Relaxed structures: F-43m AlAs(110) on Fd-3m Si(100)

4 cells of AlAs(110) on 6 of Si(100), with [001] along [001]; the film is strained by +1.7% and −4.2% in the plane and +1.5% along its normal. The learned potential PET-MAD placed the film on the substrate, for up to three pairs of terminations. DFT then relaxed up to 6 Å on each side of the interface, with the rest of the substrate held and the rest of the film rigid, and the same atoms of each slab alone.

The interface (36 Al, 36 As, 12 H and 102 Si atoms), relaxed in r2SCAN+rVV10:
186
Lattice="3.8403 3.8403 0 -11.5209 11.5209 0 0 0 56" pbc="T T F"
H -1.918 5.5 7.25
H 1.923 5.5 7.25
H -5.758 9.34 7.25
H -1.918 9.34 7.25
H -9.598 13.18 7.25
H -5.758 13.18 7.25
H -1.926 3.691 8.4
H 1.915 3.691 8.4
H -5.766 7.531 8.4
H -1.926 7.531 8.4
H -9.606 11.371 8.4
H -5.766 11.371 8.4
Si -1.92 2.223 8.623
Si 1.92 2.223 8.623
Si -5.761 6.063 8.623
Si -1.92 6.063 8.623
Si -9.601 9.904 8.623
Si -5.761 9.904 8.623
Si -0.001 1.895 9.915
Si -3.842 5.736 9.915
Si -0.001 5.736 9.915
Si -7.682 9.576 9.915
Si -3.842 9.576 9.915
Si -7.682 13.416 9.915
Si 0 3.818 11.271
Si -3.84 7.658 11.271
Si 0 7.658 11.271
Si -7.68 11.498 11.271
Si -3.84 11.498 11.271
Si -7.68 15.339 11.271
Si -1.92 3.842 12.627
Si 1.92 3.842 12.627
Si -5.761 7.683 12.627
Si -1.92 7.683 12.627
Si -9.601 11.523 12.627
Si -5.761 11.523 12.627
Si -1.92 1.92 13.982
Si 1.92 1.92 13.982
Si -5.76 5.76 13.982
Si -1.92 5.76 13.982
Si -9.601 9.601 13.982
Si -5.76 9.601 13.982
Si 0 1.92 15.339
Si -3.84 5.76 15.339
Si 0 5.76 15.339
Si -7.681 9.601 15.339
Si -3.84 9.601 15.339
Si -7.681 13.441 15.339
Si 0 0 16.697
Si -3.84 3.84 16.697
Si 0 3.84 16.697
Si -7.681 7.681 16.697
Si -3.84 7.681 16.697
Si -7.681 11.521 16.697
Si -1.92 3.84 18.055
Si 1.92 3.84 18.055
Si -5.76 7.681 18.055
Si -1.92 7.681 18.055
Si -9.601 11.521 18.055
Si -5.76 11.521 18.055
Si -1.92 1.92 19.413
Si 1.92 1.92 19.413
Si -5.76 5.76 19.413
Si -1.92 5.76 19.413
Si -9.601 9.601 19.413
Si -5.76 9.601 19.413
Si 0 1.92 20.77
Si -3.84 5.76 20.77
Si 0 5.76 20.77
Si -7.681 9.601 20.77
Si -3.84 9.601 20.77
Si -7.681 13.441 20.77
Si 0 0 22.128
Si -3.84 3.84 22.128
Si 0 3.84 22.128
Si -7.681 7.681 22.128
Si -3.84 7.681 22.128
Si -7.681 11.521 22.128
Si -1.92 3.84 23.486
Si 1.92 3.84 23.486
Si -5.76 7.681 23.486
Si -1.92 7.681 23.486
Si -9.601 11.521 23.486
Si -5.76 11.521 23.486
Si -1.92 1.92 24.844
Si 1.92 1.92 24.844
Si -5.76 5.76 24.844
Si -1.92 5.76 24.844
Si -9.601 9.601 24.844
Si -5.76 9.601 24.844
Si 0.003 1.919 26.118
Si -3.84 5.771 26.118
Si 0 5.762 26.21
Si -7.679 9.583 26.221
Si -3.847 9.637 26.284
Si -7.684 13.393 26.274
Si -0.037 0.067 27.494
Si -0.012 3.776 27.494
Si -3.835 3.912 27.485
Si -3.826 7.607 27.518
Si -7.707 7.761 27.715
Si -7.657 11.413 27.69
Si -1.924 3.862 28.829
Si -1.886 7.617 28.849
Si 1.888 3.88 28.854
Si -9.704 11.523 28.905
Si -5.668 7.688 28.952
Si -5.771 11.472 29.25
Si -1.234 5.742 30.115
Si 1.205 5.799 30.072
Si -2.367 9.517 30.113
Si -9.22 13.496 30.14
Si -4.822 9.471 30.349
Si -6.767 13.552 30.25
Al 0.809 1.879 32.131
As -4.791 5.647 32.13
As -1.67 2.513 32.185
Al -2.313 5.001 32.154
As -7.71 8.117 32.17
As -10.396 10.922 32.346
Al -5.288 8.111 32.357
Al -8.128 10.316 32.836
Al 1.082 5.369 34.193
As -1.336 5.916 34.226
Al -1.798 8.354 34.191
As 1.511 2.933 34.256
Al -4.592 11.176 34.344
As -4.18 8.791 34.398
Al -7.634 13.96 34.38
As -7.007 11.622 34.462
Al 0.564 2.037 36.336
As -1.838 2.501 36.284
Al -2.262 4.937 36.299
As -4.673 5.372 36.302
As -10.456 11.157 36.346
Al -5.138 7.77 36.369
As -7.528 8.277 36.392
Al -8.065 10.638 36.414
As 1.562 2.993 38.375
Al 1.081 5.392 38.376
As -1.318 5.873 38.375
Al -1.8 8.272 38.376
As -4.198 8.753 38.375
Al -4.68 11.152 38.376
As -7.078 11.633 38.375
Al -7.56 14.033 38.376
Al 0.601 2.032 40.409
As -1.798 2.513 40.408
Al -2.28 4.912 40.409
As -4.678 5.393 40.408
Al -5.16 7.792 40.409
As -7.559 8.273 40.408
Al -8.04 10.672 40.409
As -10.439 11.153 40.408
As 1.562 2.993 42.441
Al 1.081 5.392 42.442
As -1.318 5.873 42.441
Al -1.8 8.272 42.442
As -4.198 8.753 42.441
Al -4.68 11.152 42.442
As -7.078 11.633 42.441
Al -7.56 14.033 42.442
Al 0.588 2.018 44.448
Al -2.292 4.899 44.448
Al -5.172 7.779 44.448
Al -8.053 10.659 44.448
As -1.819 2.492 44.494
As -4.699 5.372 44.494
As -7.579 8.252 44.494
As -10.459 11.133 44.494
As 1.566 2.991 46.474
As -1.314 5.871 46.474
As -4.194 8.752 46.474
As -7.075 11.632 46.474
Al 1.093 5.397 46.6
Al -1.787 8.278 46.6
Al -4.667 11.158 46.6
Al -7.548 14.038 46.6
Al 0.291 1.729 48.091
Al -2.589 4.609 48.091
Al -5.469 7.489 48.091
Al -8.35 10.37 48.091
As -1.941 2.374 48.766
As -4.821 5.255 48.766
As -7.701 8.135 48.766
As -10.581 11.015 48.766

The strained slab of F-43m AlAs(110) alone (36 Al and 36 As atoms), relaxed in r2SCAN+rVV10:
72
Lattice="3.8403 3.8403 0 -11.5209 11.5209 0 0 0 30.24" pbc="T T F"
As -1.942 2.369 6.755
As -4.823 5.249 6.755
As -7.704 8.129 6.754
As -10.583 11.009 6.755
Al 0.296 1.726 7.425
Al -2.585 4.607 7.425
Al -5.465 7.487 7.425
Al -8.345 10.367 7.424
Al 1.086 5.395 8.93
Al -1.794 8.276 8.93
Al -4.675 11.156 8.929
Al -7.554 14.036 8.93
As 1.559 2.988 9.046
As -1.321 5.868 9.046
As -4.201 8.748 9.046
As -7.082 11.628 9.046
As -1.823 2.486 11.029
As -4.704 5.366 11.029
As -7.584 8.246 11.029
As -10.464 11.126 11.029
Al 0.584 2.013 11.078
Al -2.296 4.893 11.078
Al -5.177 7.773 11.078
Al -8.057 10.653 11.078
As 1.556 2.986 13.086
Al 1.075 5.385 13.086
As -1.324 5.866 13.086
Al -1.805 8.265 13.086
As -4.204 8.746 13.086
Al -4.686 11.145 13.086
As -7.084 11.626 13.086
Al -7.566 14.025 13.086
Al 0.595 2.025 15.119
As -1.804 2.506 15.119
Al -2.285 4.905 15.119
As -4.684 5.386 15.119
Al -5.166 7.785 15.119
As -7.564 8.266 15.119
Al -8.046 10.665 15.119
As -10.444 11.146 15.119
As 1.556 2.986 17.152
Al 1.075 5.385 17.152
As -1.324 5.866 17.152
Al -1.805 8.265 17.152
As -4.204 8.746 17.152
Al -4.686 11.145 17.152
As -7.084 11.626 17.152
Al -7.566 14.025 17.152
Al 0.582 2.011 19.158
As -1.824 2.485 19.204
Al -2.298 4.891 19.158
As -4.705 5.365 19.204
Al -5.178 7.772 19.158
As -7.585 8.245 19.204
Al -8.058 10.652 19.158
As -10.465 11.125 19.204
As 1.56 2.984 21.184
As -1.32 5.864 21.184
As -4.2 8.744 21.184
As -7.081 11.625 21.184
Al 1.087 5.39 21.31
Al -1.793 8.27 21.31
Al -4.673 11.151 21.31
Al -7.553 14.031 21.31
Al 0.285 1.722 22.802
Al -2.595 4.602 22.802
Al -5.475 7.482 22.802
Al -8.355 10.362 22.802
As -1.947 2.367 23.477
As -4.827 5.247 23.477
As -7.707 8.128 23.477
As -10.587 11.008 23.477
